Relaxed structures: LaScO3/BaSnO3 on BaSnO3(001)

Each layer is strained to the substrate's lattice, and an alloy is one ordered cell. In a superlattice, the layers' middles were held while the interfaces relaxed.

Bulk LaScO3, strained in its (001) plane, started from a⁻a⁻c⁻ tilts (LaScO3), relaxed in r2SCAN:
{"group": "C2/c", "cell": {"a": 9.85, "b": 5.842, "c": 5.842, "beta": 125.72}, "sites": [["La", "4e", 0, 0.2431, 0.75], ["O", "4e", 0, 0.1641, 0.25], ["O", "8f", 0.2111, 0.4464, 0.1581], ["Sc", "4d", 0.25, 0.25, 0.5]]}
